Relaxed point defects in CdZnSn2As4 (I-4)

Each is one defect in a periodic cell, named by the atoms that it adds and removes. Nearby atoms may have rearranged, and its site needn't be the most stable one. Unless it was free, the lattice is the bulk crystal's, which may come from another functional.

In in place of one Cd atom (As24Cd5InSn12Zn6, charge +1), relaxed in r2SCAN:
48
Lattice="2.9956 -8.9869 -5.9695 2.9956 8.9869 -5.9695 8.9869 -2.9956 5.9695" pbc="T T T"
Zn 5.957 -3.01 -8.951
As 7.403 -4.443 -7.535
As 4.571 -1.558 -7.523
As 10.535 -1.558 -7.539
As 7.409 1.557 -7.508
As 4.573 4.419 -7.531
Cd 8.97 -3.001 -5.975
Sn 5.986 -0.004 -5.954
Cd 3.004 2.98 -5.97
Sn 5.993 -5.978 -5.948
As 7.551 -7.419 -4.427
As 4.436 -4.558 -4.415
As 10.416 -4.572 -4.421
As 7.55 -1.426 -4.416
As 13.531 -1.426 -4.422
As 4.432 1.419 -4.406
As 10.433 1.417 -4.412
As 7.538 4.568 -4.409
As 4.434 7.406 -4.422
Sn 5.986 -8.957 -2.979
Zn 3.028 -5.992 -2.985
Zn 8.969 -5.987 -2.985
Sn 5.997 -2.993 -2.982
Sn 11.972 -3.026 -2.975
Zn 2.994 -0.033 -2.997
Zn 8.993 -0.01 -2.984
Sn 5.987 2.99 -2.978
As 10.404 -7.424 -1.562
As 7.558 -4.551 -1.556
As 4.428 -1.436 -1.56
As 10.424 -1.444 -1.563
As 1.572 1.439 -1.56
As 7.577 1.446 -1.566
As 10.406 4.542 -1.56
Sn 8.97 -8.98 -0.027
Cd 5.995 -5.986 0.008
Cd 11.983 -5.998 -0.007
Sn 3.013 -3.004 -0.025
Sn 8.993 -2.999 -0.01
Cd 6.001 0.006 -0.013
Sn 8.979 2.98 0.028
In 11.977 5.986 -0.006
As 10.541 -4.426 1.539
As 7.433 -1.579 1.535
As 10.541 1.545 1.554
Sn 9.013 -6.005 2.976
Zn 5.981 -2.968 2.968
Sn 8.953 -0.002 2.981

In in place of one Cd atom (As24Cd5InSn12Zn6, charge -1), relaxed in r2SCAN:
48
Lattice="2.9956 -8.9869 -5.9695 2.9956 8.9869 -5.9695 8.9869 -2.9956 5.9695" pbc="T T T"
Zn 5.974 -2.959 -8.989
Sn 8.999 0.042 -8.878
As 7.375 -4.408 -7.553
As 4.575 -1.562 -7.523
As 10.592 -1.616 -7.533
As 7.336 1.59 -7.506
As 4.59 4.366 -7.549
Sn 5.995 -5.976 -5.969
Cd 8.968 -2.999 -5.977
Sn 5.958 0.027 -5.95
Cd 8.965 2.979 -5.972
Sn 5.982 5.956 -6.009
As 7.539 -7.4 -4.432
As 4.44 -4.542 -4.435
As 10.422 -4.532 -4.383
As 7.54 -1.399 -4.428
As 13.556 -1.42 -4.424
As 10.466 1.442 -4.42
As 4.422 1.451 -4.376
As 7.541 4.577 -4.419
As 4.458 7.435 -4.435
Zn 3.038 -5.976 -3.013
Zn 8.956 -5.954 -3.008
Sn 5.993 -2.971 -2.981
Sn 11.992 -2.983 -2.951
Zn 2.98 -0.017 -3.014
Zn 9.001 0.043 -3.012
Sn 5.995 3.026 -2.961
As 10.355 -7.418 -1.58
As 7.537 -4.551 -1.564
As 4.38 -1.441 -1.574
As 10.387 -1.409 -1.574
As 1.565 1.433 -1.571
As 7.572 1.447 -1.565
As 10.338 4.578 -1.572
Sn 8.972 -9.003 -0.033
Cd 11.953 -6.003 -0.031
Sn 8.982 -2.991 -0.029
Cd 5.956 0.015 -0.03
Cd 11.968 -0.001 0.006
Sn 8.955 3.016 0.027
In 11.963 5.97 -0.028
As 10.532 -4.414 1.513
As 7.43 -1.555 1.508
As 10.522 1.581 1.547
Zn 5.992 -2.952 2.935
Sn 9.024 -5.98 3.028
Sn 8.949 0.02 2.984

In in place of one Cd atom (As24Cd5InSn12Zn6, atomic moments summing to 0.6 μB), relaxed in r2SCAN:
48
Lattice="2.9956 -8.9869 -5.9695 2.9956 8.9869 -5.9695 8.9869 -2.9956 5.9695" pbc="T T T"
Zn 5.961 -2.988 -8.967
Sn 8.987 0.034 -8.912
As 7.388 -4.429 -7.543
As 4.571 -1.559 -7.517
As 10.561 -1.584 -7.529
As 7.375 1.571 -7.499
As 4.579 4.393 -7.534
Sn 5.995 -5.985 -5.957
Cd 8.969 -3.005 -5.973
Cd 2.992 2.983 -5.963
Cd 8.98 2.989 -5.958
Sn 5.973 0.01 -5.946
As 7.545 -7.419 -4.429
As 4.437 -4.56 -4.423
As 10.412 -4.562 -4.398
As 7.542 -1.422 -4.419
As 13.54 -1.427 -4.415
As 4.42 1.425 -4.386
As 10.445 1.423 -4.407
As 7.537 4.568 -4.406
As 4.445 7.416 -4.423
Zn 3.029 -5.989 -2.991
Zn 8.958 -5.987 -2.991
Sn 5.992 -2.992 -2.978
Sn 11.978 -3.013 -2.963
Zn 2.979 -0.042 -3.002
Zn 8.989 0.006 -2.994
Sn 5.985 3.001 -2.97
As 10.381 -7.428 -1.565
As 7.548 -4.559 -1.558
As 4.404 -1.445 -1.563
As 10.406 -1.434 -1.566
As 1.569 1.427 -1.563
As 7.572 1.447 -1.562
As 10.375 4.559 -1.558
Sn 8.97 -8.992 -0.022
Cd 11.972 -6.008 -0.017
Sn 3 -3.02 -0.025
Sn 8.986 -3.001 -0.017
Cd 5.983 0.003 -0.021
Sn 8.968 2.996 0.032
In 11.971 5.978 -0.008
As 10.533 -4.432 1.526
As 7.428 -1.577 1.525
As 10.529 1.557 1.555
Sn 9.014 -5.997 3.006
Zn 5.982 -2.964 2.963
Sn 8.948 0 2.984

In in place of one Cd atom (As24Cd5InSn12Zn6, charge -1), relaxed in HSE06:
48
Lattice="2.9956 -8.9869 -5.9695 2.9956 8.9869 -5.9695 8.9869 -2.9956 5.9695" pbc="T T T"
Zn 5.973 -2.955 -8.99
Sn 8.994 0.044 -8.87
As 7.384 -4.42 -7.553
As 4.588 4.372 -7.551
As 10.593 -1.608 -7.525
As 4.566 -1.54 -7.518
As 7.342 1.584 -7.489
Sn 5.998 -5.976 -5.973
Cd 8.971 -2.997 -5.975
Sn 11.967 -0.019 -6.001
Cd 8.969 2.983 -5.964
Sn 5.976 5.955 -6.017
Sn 5.953 0.033 -5.948
As 7.521 -7.408 -4.438
As 4.457 -4.537 -4.441
As 10.429 -4.531 -4.381
As 7.523 -1.405 -4.434
As 13.542 -1.427 -4.425
As 10.487 1.45 -4.417
As 4.429 1.455 -4.375
As 7.521 4.576 -4.422
As 4.48 7.438 -4.441
Zn 3.045 -5.98 -3.011
Zn 8.953 -5.966 -3.004
Sn 5.992 -2.972 -2.987
Sn 11.99 -2.985 -2.958
Zn 2.976 -0.022 -3.008
Zn 9 0.042 -3.013
Sn 5.991 3.027 -2.967
As 10.367 -7.439 -1.571
As 7.53 -4.537 -1.563
As 4.394 -1.459 -1.569
As 10.401 -1.423 -1.572
As 1.552 1.455 -1.571
As 7.564 1.47 -1.565
As 10.336 4.565 -1.564
Cd 11.957 -6.002 -0.033
Sn 8.984 -2.991 -0.036
Cd 5.961 0.019 -0.031
Cd 11.973 0.002 0.006
Sn 8.949 3.018 0.033
In 11.963 5.967 -0.027
As 10.52 -4.42 1.504
As 7.443 -1.554 1.497
As 10.51 1.576 1.542
Zn 5.991 -2.953 2.937
Sn 9.028 -5.976 3.034
Sn 8.943 0.021 2.971

Bi in place of one Cd atom (As24BiCd5Sn12Zn6, charge +3), relaxed in r2SCAN:
48
Lattice="2.9956 -8.9869 -5.9695 2.9956 8.9869 -5.9695 8.9869 -2.9956 5.9695" pbc="T T T"
Zn 5.904 -3.016 -8.927
As 7.413 -4.426 -7.558
As 10.52 -1.566 -7.561
As 4.565 -1.561 -7.502
As 7.402 1.554 -7.47
As 4.577 4.391 -7.537
Cd 8.954 -2.98 -5.977
Cd 2.998 2.973 -5.975
Sn 6.031 -5.924 -5.908
Sn 5.967 -0.01 -5.927
As 7.571 -7.413 -4.434
As 10.381 -4.56 -4.418
As 4.435 -4.539 -4.411
As 7.547 -1.423 -4.416
As 13.472 -1.372 -4.361
As 4.414 1.435 -4.394
As 10.421 1.4 -4.398
As 7.54 4.555 -4.398
As 4.481 7.353 -4.385
Sn 6.001 -8.899 -2.954
Zn 3.097 -5.982 -2.962
Zn 8.956 -5.982 -2.979
Sn 6.017 -2.997 -2.981
Zn 3.021 -0.096 -3.016
Zn 8.984 -0.032 -2.983
Sn 5.985 2.981 -2.969
Sn 11.935 -3.073 -2.934
As 10.397 -7.407 -1.56
As 7.558 -4.556 -1.551
As 4.458 -1.434 -1.564
As 10.425 -1.435 -1.565
As 1.662 1.511 -1.628
As 7.597 1.453 -1.576
As 10.339 4.466 -1.61
Sn 8.926 -8.953 -0.068
Sn 3.066 -3.039 -0.072
Cd 6.012 -5.984 0.012
Cd 11.979 -6.005 -0.003
Sn 8.996 -3.005 -0.023
Cd 6.011 0.013 -0.016
Sn 8.936 2.948 0.091
As 10.541 -4.425 1.526
As 7.44 -1.58 1.513
As 10.55 1.534 1.556
Sn 9.055 -6.039 2.938
Zn 5.968 -2.931 2.932
Sn 8.91 0.025 2.956
Bi 8.982 -2.986 5.941

Bi in place of one Cd atom (As24BiCd5Sn12Zn6, charge +3), relaxed in HSE06:
48
Lattice="2.9956 -8.9869 -5.9695 2.9956 8.9869 -5.9695 8.9869 -2.9956 5.9695" pbc="T T T"
Zn 5.894 -3.014 -8.926
As 7.404 -4.448 -7.556
As 10.501 -1.554 -7.554
As 4.558 -1.542 -7.494
As 7.403 1.54 -7.462
As 4.567 4.399 -7.534
Cd 8.944 -2.988 -5.977
Cd 3 2.967 -5.972
Sn 6.025 -5.93 -5.9
Sn 5.966 -0.009 -5.923
As 7.565 -7.419 -4.438
As 10.397 -4.551 -4.428
As 4.45 -4.528 -4.412
As 7.533 -1.431 -4.42
As 13.468 -1.388 -4.385
As 4.429 1.439 -4.395
As 10.443 1.41 -4.397
As 7.521 4.554 -4.4
As 4.496 7.367 -4.391
Sn 5.999 -8.888 -2.955
Zn 3.1 -5.981 -2.961
Zn 8.961 -5.977 -2.977
Sn 6.02 -2.995 -2.979
Zn 3.026 -0.096 -3.014
Zn 8.987 -0.033 -2.987
Sn 5.981 2.982 -2.971
Sn 11.938 -3.076 -2.941
As 10.406 -7.423 -1.557
As 10.435 -1.451 -1.563
As 4.468 -1.448 -1.556
As 1.634 1.515 -1.612
As 7.595 1.47 -1.579
As 10.354 4.459 -1.598
As 7.55 -4.544 -1.545
Sn 8.926 -8.951 -0.076
Sn 3.059 -3.037 -0.078
Cd 6.009 -5.983 0.016
Cd 11.98 -6.003 -0.001
Sn 8.997 -3.004 -0.028
Cd 6.019 0.015 -0.018
Sn 8.936 2.947 0.094
As 10.532 -4.424 1.518
As 7.454 -1.579 1.508
As 10.54 1.522 1.552
Sn 9.068 -6.032 2.936
Zn 5.962 -2.924 2.935
Sn 8.903 0.023 2.949
Bi 8.989 -2.998 5.947

Bi in place of one Cd atom (As24BiCd5Sn12Zn6, charge +2, atomic moments summing to 0.5 μB), loosely relaxed in HSE06:
48
Lattice="2.9956 -8.9869 -5.9695 2.9956 8.9869 -5.9695 8.9869 -2.9956 5.9695" pbc="T T T"
Zn 5.91 -3.032 -8.922
As 7.419 -4.448 -7.538
As 10.538 -1.556 -7.523
As 4.556 -1.54 -7.51
As 7.423 1.531 -7.488
As 4.559 4.414 -7.514
Cd 2.998 -3.003 -5.972
Cd 8.966 -2.996 -5.972
Cd 2.995 2.956 -5.967
Sn 6.024 -5.948 -5.922
Sn 5.986 -0.011 -5.949
As 7.551 -7.43 -4.429
As 10.417 -4.568 -4.432
As 4.451 -4.544 -4.416
As 7.532 -1.439 -4.424
As 13.45 -1.366 -4.351
As 4.447 1.419 -4.412
As 10.44 1.411 -4.408
As 7.537 4.537 -4.409
As 4.533 7.319 -4.345
Zn 8.966 -5.981 -2.982
Sn 6.006 -2.996 -2.98
Zn 3.026 -0.08 -3.021
Zn 8.982 -0.027 -2.989
Sn 5.983 2.981 -2.978
Sn 6.018 -8.94 -2.948
Zn 3.075 -5.972 -2.947
Sn 11.935 -3.05 -2.948
As 10.407 -7.426 -1.552
As 7.55 -4.543 -1.552
As 10.413 -1.459 -1.553
As 7.563 1.444 -1.573
As 1.65 1.535 -1.638
As 10.348 4.458 -1.624
As 4.443 -1.462 -1.55
Sn 8.951 -8.962 -0.043
Cd 6.014 -5.994 0.008
Sn 3.047 -3.047 -0.042
Sn 8.984 -3.006 -0.012
Bi 0.013 -0.006 -0.003
Cd 6 0 -0.014
Sn 8.947 2.952 0.039
As 10.524 -4.434 1.529
As 7.449 -1.574 1.525
As 10.53 1.537 1.534
Zn 5.957 -2.939 2.936
Sn 9.04 -6.036 2.951
Sn 8.926 0.028 2.954

Bi in place of one Cd atom (As24BiCd5Sn12Zn6, charge +1), loosely relaxed in HSE06:
48
Lattice="2.9956 -8.9869 -5.9695 2.9956 8.9869 -5.9695 8.9869 -2.9956 5.9695" pbc="T T T"
Zn 5.908 -3.05 -8.929
As 7.419 -4.444 -7.534
As 10.565 -1.557 -7.511
As 4.543 -1.537 -7.532
As 7.428 1.521 -7.525
As 4.536 4.428 -7.513
Sn 6.016 -5.968 -5.954
Cd 8.978 -3 -5.981
Sn 5.994 -0.011 -5.982
Sn 6.008 5.939 -5.993
Bi 3.01 8.975 -5.964
As 7.532 -7.44 -4.428
As 4.447 -4.558 -4.43
As 10.418 -4.578 -4.443
As 7.521 -1.447 -4.44
As 4.453 1.407 -4.442
As 10.423 1.416 -4.428
As 7.533 4.521 -4.44
As 13.417 -1.341 -4.33
As 4.551 7.279 -4.31
Sn 6.022 -8.987 -2.955
Zn 8.965 -5.99 -2.991
Sn 5.987 -2.997 -2.989
Sn 11.923 -3.028 -2.967
Zn 3.027 -0.059 -3.033
Zn 8.959 -0.015 -3.002
Sn 5.97 2.987 -2.995
Zn 3.039 -5.962 -2.949
As 1.656 1.553 -1.678
As 10.32 4.454 -1.66
As 10.406 -7.43 -1.554
As 7.544 -4.542 -1.565
As 4.415 -1.474 -1.554
As 10.38 -1.466 -1.559
As 7.526 1.434 -1.58
Sn 8.962 -8.968 -0.025
Cd 6.004 -6.005 -0.014
Cd 11.981 -5.99 -0.004
Sn 8.965 -3.006 -0.006
Cd 11.966 -0.052 -0.009
Cd 5.976 -0.011 -0.019
Sn 8.943 2.961 -0.011
As 10.508 -4.438 1.531
As 7.436 -1.566 1.531
As 10.513 1.548 1.503
Zn 5.931 -2.953 2.911
Sn 8.943 0.034 2.948
Sn 8.999 -6.032 2.951

Rh in place of one Cd atom (As24Cd5RhSn12Zn6, charge +1), relaxed in r2SCAN:
48
Lattice="2.9956 -8.9869 -5.9695 2.9956 8.9869 -5.9695 8.9869 -2.9956 5.9695" pbc="T T T"
Zn 5.918 -2.954 -9.024
As 7.445 -4.343 -7.607
As 10.529 -1.529 -7.593
As 4.562 4.366 -7.577
As 4.545 -1.557 -7.53
As 7.397 1.549 -7.498
Sn 6.056 -5.879 -5.985
Cd 9.018 -2.974 -5.986
Sn 5.956 -0.01 -5.953
Cd 8.992 2.982 -5.949
As 13.748 -1.553 -4.633
As 4.211 7.543 -4.641
As 7.543 -7.373 -4.418
As 10.412 -4.575 -4.425
As 4.461 -4.535 -4.413
As 7.548 -1.423 -4.43
As 4.391 1.412 -4.37
As 10.46 1.396 -4.386
As 7.536 4.578 -4.378
Sn 5.911 -8.964 -3.081
Zn 3.062 -6.041 -3.054
Sn 12.039 -3 -3.072
Zn 8.963 -5.959 -2.983
Sn 6.015 -2.986 -2.974
Zn 8.98 -0.015 -2.986
Sn 5.98 2.982 -2.98
Zn 2.958 -0.019 -2.906
Sn 11.986 3.014 -2.94
Zn 9.019 5.981 -2.919
As 10.42 -7.407 -1.571
As 10.445 -1.452 -1.608
As 7.525 1.393 -1.555
As 7.557 -4.549 -1.528
As 4.436 -1.442 -1.526
As 1.538 1.392 -1.296
As 10.468 4.578 -1.302
Sn 9.01 -8.996 -0.069
Sn 2.968 -3.02 -0.062
Cd 11.969 -5.989 0.017
Sn 9.025 -2.993 -0.012
Cd 11.973 -0.028 -0.001
Sn 8.926 2.914 0.038
Cd 5.98 -0.015 0.067
As 10.545 -4.411 1.587
As 7.454 -1.613 1.58
As 10.523 1.502 1.578
Sn 8.973 -0.059 3.057
Rh 8.995 -2.991 5.855

Rh in place of one Cd atom (As24Cd5RhSn12Zn6, charge -1, atomic moments summing to 1.4 μB), relaxed in r2SCAN:
48
Lattice="2.9956 -8.9869 -5.9695 2.9956 8.9869 -5.9695 8.9869 -2.9956 5.9695" pbc="T T T"
Zn 5.976 -2.942 -9.011
Sn 8.928 -0.034 -9.003
As 7.425 -4.384 -7.574
As 4.572 4.408 -7.572
As 4.554 -1.556 -7.529
As 10.56 -1.541 -7.544
As 7.406 1.546 -7.519
Sn 6.008 -5.966 -6.002
Cd 9.014 -3 -5.975
Sn 5.966 0.001 -5.96
Sn 12.035 -0.048 -5.96
Cd 8.991 2.972 -5.963
Sn 5.94 5.993 -5.971
As 13.751 -1.563 -4.586
As 4.25 7.545 -4.597
As 7.522 -7.403 -4.413
As 4.453 -4.564 -4.426
As 10.439 -4.567 -4.404
As 7.544 -1.427 -4.426
As 4.405 1.423 -4.388
As 10.457 1.4 -4.405
As 7.546 4.571 -4.403
Zn 3.016 -6.036 -3.038
Zn 8.981 -5.993 -2.994
Sn 5.993 -2.994 -2.98
Sn 12.041 -2.957 -3.039
Zn 8.975 0.004 -2.983
Sn 5.988 2.998 -2.98
Zn 2.95 -0.005 -2.937
Sn 11.953 3.022 -2.942
Zn 9.004 5.968 -2.926
As 10.407 -7.446 -1.565
As 10.415 -1.442 -1.573
As 7.563 -4.551 -1.549
As 4.413 -1.453 -1.542
As 7.543 1.431 -1.546
As 1.497 1.343 -1.387
As 10.491 4.639 -1.398
Cd 11.967 -6.004 -0.005
Sn 8.995 -2.987 0.004
Cd 5.972 -0.005 0.032
Cd 11.977 0.011 -0.009
Sn 8.981 2.992 0.007
As 10.534 -4.428 1.561
As 7.43 -1.589 1.576
As 10.531 1.555 1.569
Sn 9.004 -0.047 3.036
Rh 8.992 -3.003 5.887

Rh in place of one Cd atom (As24Cd5RhSn12Zn6, atomic moments summing to 0.7 μB), relaxed in r2SCAN:
48
Lattice="2.9956 -8.9869 -5.9695 2.9956 8.9869 -5.9695 8.9869 -2.9956 5.9695" pbc="T T T"
Zn 5.955 -2.957 -8.997
Sn 8.926 0.001 -9.003
As 7.438 -4.384 -7.58
As 10.548 -1.562 -7.564
As 4.559 4.395 -7.576
As 4.551 -1.573 -7.509
As 7.415 1.549 -7.482
Sn 6.009 -5.956 -6.008
Cd 9.015 -3.003 -5.97
Cd 2.994 2.989 -5.968
Sn 5.97 -0.015 -5.95
Cd 9.001 2.978 -5.939
As 4.209 7.565 -4.577
As 13.78 -1.577 -4.533
As 7.532 -7.396 -4.419
As 4.457 -4.568 -4.418
As 10.439 -4.578 -4.405
As 7.548 -1.438 -4.419
As 4.408 1.412 -4.385
As 10.47 1.36 -4.418
As 7.526 4.592 -4.404
Zn 3.057 -6.03 -3.011
Zn 8.978 -5.99 -2.989
Sn 6.002 -3.007 -2.978
Sn 12.041 -2.989 -3.022
Zn 8.982 -0.016 -2.983
Sn 5.989 2.989 -2.988
Sn 11.962 3 -2.971
Zn 2.952 -0.009 -2.94
Zn 9.014 5.964 -2.937
As 10.422 -7.45 -1.565
As 10.429 -1.449 -1.576
As 7.549 1.423 -1.557
As 7.564 -4.563 -1.539
As 4.424 -1.444 -1.548
As 1.492 1.332 -1.368
As 10.51 4.603 -1.387
Sn 9.055 -9.059 -0.028
Cd 11.966 -6.012 0.015
Sn 2.934 -2.978 -0.045
Sn 9.005 -2.998 -0.006
Cd 5.979 -0.001 0.031
Sn 8.973 2.971 0.01
As 10.536 -4.428 1.567
As 7.432 -1.602 1.565
As 10.533 1.535 1.573
Sn 8.991 -0.059 3.021
Rh 8.974 -3.002 5.908

Rh in place of one Cd atom (As24Cd5RhSn12Zn6, charge +2, atomic moments summing to 0.7 μB), relaxed in r2SCAN:
48
Lattice="2.9956 -8.9869 -5.9695 2.9956 8.9869 -5.9695 8.9869 -2.9956 5.9695" pbc="T T T"
Rh 5.994 0.007 -11.926
Zn 5.941 -2.978 -8.989
As 7.406 -4.408 -7.564
As 10.499 -1.551 -7.585
As 4.562 4.377 -7.565
As 4.559 -1.554 -7.532
As 7.39 1.56 -7.496
Sn 5.995 -5.961 -5.965
Cd 8.982 -2.99 -5.978
Cd 3.002 2.975 -5.956
Sn 5.96 -0.007 -5.948
Cd 8.993 2.992 -5.948
As 13.654 -1.51 -4.604
As 4.28 7.496 -4.601
As 7.543 -7.4 -4.418
As 10.414 -4.566 -4.421
As 4.442 -4.545 -4.415
As 7.55 -1.416 -4.423
As 4.396 1.41 -4.364
As 10.447 1.413 -4.376
As 7.539 4.575 -4.367
Sn 5.916 -8.951 -3.055
Zn 3.045 -6.036 -3.049
Zn 8.958 -5.961 -2.99
Sn 6.02 -2.997 -2.99
Sn 12.014 -3.008 -3.039
Zn 8.981 -0.007 -2.98
Sn 5.98 2.981 -2.974
Zn 2.971 -0.05 -2.937
As 10.413 -7.416 -1.585
As 10.452 -1.43 -1.597
As 7.582 1.449 -1.552
As 7.557 -4.557 -1.539
As 4.455 -1.437 -1.543
As 1.466 1.308 -1.353
As 10.531 4.657 -1.344
Sn 8.956 -8.968 -0.089
Sn 3.013 -3.03 -0.074
Cd 11.98 -6.003 -0.011
Sn 9.029 -2.998 -0.035
Cd 6.007 0.016 0.025
Sn 8.982 2.976 0.057
As 10.558 -4.417 1.549
As 7.448 -1.612 1.538
As 10.542 1.511 1.589
Sn 9.022 -5.965 3.004
Zn 6.019 -2.97 3.017
Sn 8.948 -0.058 3.016

Rh in place of one Cd atom (As24Cd5RhSn12Zn6, charge +3), loosely relaxed in HSE06:
48
Lattice="2.9956 -8.9869 -5.9695 2.9956 8.9869 -5.9695 8.9869 -2.9956 5.9695" pbc="T T T"
Rh 5.99 0.029 -11.872
Zn 5.928 -2.973 -8.974
As 10.451 -1.546 -7.577
As 4.553 4.409 -7.557
As 7.353 -4.461 -7.542
As 4.561 -1.516 -7.521
As 7.375 1.578 -7.49
Cd 8.936 -3.004 -5.972
Sn 5.94 -6.009 -5.935
Sn 5.963 0.012 -5.941
Cd 3.012 2.993 -5.948
As 13.554 -1.504 -4.624
As 4.32 7.495 -4.607
As 7.523 -7.426 -4.431
As 4.427 -4.536 -4.423
As 10.421 -4.534 -4.414
As 7.531 -1.406 -4.423
As 4.414 1.435 -4.368
As 10.45 1.453 -4.366
As 7.516 4.599 -4.362
Zn 3.009 -6.034 -3.065
Sn 5.899 -8.919 -3.038
Zn 8.945 -5.962 -3.001
Sn 6.017 -2.997 -3.008
Sn 11.989 -3.009 -3.003
Zn 2.99 -0.071 -2.983
Zn 8.979 0.014 -2.977
Sn 5.972 3.005 -2.971
As 10.404 -7.428 -1.594
As 7.542 -4.542 -1.554
As 4.477 -1.431 -1.56
As 10.458 -1.41 -1.586
As 7.626 1.542 -1.557
As 1.399 1.254 -1.404
As 10.592 4.726 -1.354
Sn 8.902 -8.932 -0.117
Sn 3.039 -3.016 -0.102
Sn 9.024 -2.993 -0.072
Cd 5.991 -5.965 0.022
Cd 11.985 -6.007 -0.043
Cd 6.031 0.062 -0.025
Sn 9.016 3.031 0.105
As 10.551 -4.406 1.498
As 7.451 -1.596 1.481
As 10.535 1.505 1.598
Sn 9.067 -5.938 2.98
Zn 6.012 -2.908 2.99
Sn 8.9 -0.056 2.98

Rh in place of one Cd atom (As24Cd5RhSn12Zn6, charge +2, atomic moments summing to 0.7 μB), relaxed in HSE06:
48
Lattice="2.9956 -8.9869 -5.9695 2.9956 8.9869 -5.9695 8.9869 -2.9956 5.9695" pbc="T T T"
Zn 5.928 -2.978 -8.994
As 7.401 -4.424 -7.563
As 10.491 -1.542 -7.589
As 4.556 4.391 -7.566
As 4.554 -1.54 -7.526
As 7.395 1.547 -7.484
Rh 2.997 -8.984 -5.965
Sn 5.993 -5.956 -5.954
Cd 8.974 -2.992 -5.98
Cd 3.006 2.971 -5.959
Sn 5.957 -0.007 -5.944
Cd 8.994 2.997 -5.945
As 13.641 -1.525 -4.613
As 4.296 7.516 -4.604
As 7.535 -7.407 -4.426
As 10.428 -4.557 -4.428
As 4.456 -4.536 -4.414
As 7.536 -1.421 -4.427
As 4.412 1.417 -4.366
As 10.474 1.42 -4.381
As 7.517 4.582 -4.372
Sn 5.916 -8.939 -3.053
Zn 3.048 -6.041 -3.049
Zn 8.961 -5.962 -2.989
Sn 6.019 -2.992 -2.987
Sn 12.019 -3.017 -3.039
Zn 8.988 -0.009 -2.984
Sn 5.977 2.987 -2.973
Zn 2.968 -0.049 -2.933
As 10.417 -7.432 -1.577
As 10.465 -1.45 -1.596
As 7.578 1.464 -1.557
As 7.55 -4.543 -1.538
As 4.459 -1.448 -1.538
As 1.459 1.338 -1.334
As 10.539 4.617 -1.327
Sn 8.958 -8.977 -0.096
Sn 3.004 -3.024 -0.083
Cd 11.982 -6.004 -0.008
Sn 9.027 -2.998 -0.038
Cd 6.013 0.015 0.02
Sn 8.975 2.967 0.063
As 10.545 -4.417 1.543
As 7.466 -1.604 1.533
As 10.524 1.495 1.581
Sn 9.029 -5.96 3.003
Zn 6.029 -2.972 3.02
Sn 8.943 -0.06 3.022

Rh in place of one Cd atom (As24Cd5RhSn12Zn6, charge +1), relaxed in HSE06:
48
Lattice="2.9956 -8.9869 -5.9695 2.9956 8.9869 -5.9695 8.9869 -2.9956 5.9695" pbc="T T T"
Zn 5.919 -2.95 -9.028
As 7.448 -4.361 -7.603
As 10.516 -1.517 -7.602
As 4.56 4.377 -7.582
As 4.54 -1.545 -7.525
As 7.402 1.536 -7.484
Sn 6.065 -5.862 -5.964
Cd 9.013 -2.972 -5.989
Sn 5.952 -0.01 -5.948
Cd 8.992 2.986 -5.941
As 13.741 -1.585 -4.655
As 4.22 7.575 -4.651
As 7.538 -7.379 -4.422
As 10.422 -4.566 -4.428
As 4.473 -4.523 -4.408
As 7.534 -1.429 -4.435
As 4.402 1.416 -4.372
As 10.492 1.401 -4.392
As 7.509 4.588 -4.387
Sn 5.904 -8.948 -3.081
Zn 3.063 -6.055 -3.061
Sn 12.047 -3.009 -3.077
Zn 8.967 -5.96 -2.974
Sn 6.013 -2.978 -2.966
Zn 8.987 -0.017 -2.993
Sn 5.977 2.987 -2.986
Zn 2.949 -0.012 -2.895
Sn 11.988 3.018 -2.934
Zn 9.027 5.98 -2.918
As 10.428 -7.428 -1.561
As 10.463 -1.471 -1.612
As 7.517 1.406 -1.565
As 7.551 -4.533 -1.522
As 4.437 -1.451 -1.521
As 1.544 1.436 -1.266
As 10.449 4.523 -1.283
Sn 9.014 -9.011 -0.074
Sn 2.952 -3.008 -0.069
Cd 11.969 -5.987 0.022
Sn 9.028 -2.992 -0.012
Cd 11.98 -0.029 -0.005
Cd 5.986 -0.015 0.062
Sn 8.906 2.892 0.054
As 10.529 -4.415 1.585
As 7.474 -1.603 1.576
As 10.514 1.49 1.576
Sn 8.979 -0.062 3.066
Rh 8.991 -3.001 5.809

Rh in place of one Cd atom (As24Cd5RhSn12Zn6, atomic moments summing to 0.7 μB), relaxed in HSE06:
48
Lattice="2.9956 -8.9869 -5.9695 2.9956 8.9869 -5.9695 8.9869 -2.9956 5.9695" pbc="T T T"
Zn 5.945 -2.95 -9.006
As 7.428 -4.397 -7.576
As 10.537 -1.544 -7.567
As 4.555 4.413 -7.572
As 4.545 -1.558 -7.502
As 7.424 1.533 -7.472
Sn 6.005 -5.953 -5.998
Cd 9.011 -3.004 -5.974
Cd 2.997 2.988 -5.971
Sn 5.969 -0.014 -5.945
Cd 9.002 2.983 -5.932
As 4.221 7.597 -4.583
As 13.772 -1.595 -4.526
As 7.525 -7.401 -4.427
As 4.472 -4.558 -4.416
As 10.455 -4.57 -4.411
As 7.536 -1.444 -4.423
As 4.425 1.422 -4.389
As 10.498 1.36 -4.429
As 7.504 4.603 -4.411
Sn 5.929 -8.975 -3.036
Zn 3.06 -6.032 -3.005
Zn 8.983 -5.992 -2.985
Sn 5.998 -2.999 -2.972
Sn 12.048 -2.995 -3.025
Zn 8.991 -0.017 -2.987
Sn 5.986 3 -2.988
Sn 11.962 2.994 -2.973
Zn 2.949 0 -2.936
Zn 9.02 5.97 -2.937
As 10.43 -7.471 -1.558
As 10.445 -1.47 -1.577
As 7.54 1.435 -1.562
As 7.557 -4.548 -1.537
As 4.423 -1.455 -1.543
As 1.497 1.356 -1.351
As 10.498 4.546 -1.395
Sn 9.067 -9.076 -0.026
Cd 11.966 -6.013 0.017
Sn 2.917 -2.962 -0.044
Sn 9.007 -2.998 -0.006
Cd 5.983 -0.004 0.027
Sn 8.966 2.956 0.016
As 10.522 -4.433 1.564
As 7.456 -1.59 1.56
As 10.515 1.519 1.569
Sn 9 -0.068 3.037
Rh 8.954 -3.013 5.885
